Relaxed structures from a DFT study of gaseous SiH2(PH3); name: dihydrido(phosphine)silicon

They can include metastable forms and fragments. An ion may have rearranged or come apart. Learned potentials proposed many of the starting structures.

The neutral form of SiH2(PH3) (5 H, 1 P and 1 Si atoms, singlet), relaxed in ωB97X-D3(BJ):
7
pbc="F F F"
Si -1.603 0.306 -0.223
H -1.678 -0.876 0.731
H -1.274 1.325 0.857
P 0.652 -0.103 -0.277
H 1.45 -0.315 0.864
H 1.034 -1.222 -1.036
H 1.419 0.885 -0.915

The cation of SiH2(PH3) (5 H, 1 P and 1 Si atoms, charge +1, doublet), relaxed in ωB97X-D3(BJ):
7
pbc="F F F"
Si -1.231 0.582 0.498
H -1.693 -0.485 1.406
H -0.722 1.827 1.104
P 0.589 -0.318 -0.545
H 1.668 -0.663 0.282
H 0.266 -1.491 -1.238
H 1.122 0.549 -1.506

The anion of SiH2(PH3) (5 H, 1 P and 1 Si atoms, charge -1, doublet), relaxed in ωB97X-D3(BJ):
7
pbc="F F F"
Si -1.655 0.32 -0.415
H -2.18 -0.758 0.549
H -1.731 1.445 0.631
P 0.908 -0.203 0.17
H 2.353 -0.486 0.534
H 0.975 -1.194 -0.834
H 1.33 0.876 -0.636

The neutral form of SiH(PH3) (4 H, 1 P and 1 Si atoms, doublet), relaxed in ωB97X-D3(BJ):
6
pbc="F F F"
Si 1.152 -1.198 -0.924
H 0.548 -0.329 -2.027
P -0.144 0.103 0.422
H -1.546 0.109 0.264
H 0.063 1.498 0.47
H -0.073 -0.184 1.796

The cation of SiH(PH3) (4 H, 1 P and 1 Si atoms, charge +1, singlet), relaxed in ωB97X-D3(BJ):
6
pbc="F F F"
Si 1.218 -1.205 -0.883
H 0.587 -0.402 -2
P -0.196 0.142 0.49
H -1.554 0.069 0.146
H 0.112 1.506 0.379
H -0.167 -0.111 1.867

The anion of SiH(PH3) (4 H, 1 P and 1 Si atoms, charge -1, singlet), relaxed in ωB97X-D3(BJ):
6
pbc="F F F"
Si 1.089 -1.137 -0.982
H 0.511 -0.295 -2.139
P -0.114 0.081 0.372
H -1.555 0.167 0.422
H 0.01 1.5 0.613
H 0.06 -0.317 1.715
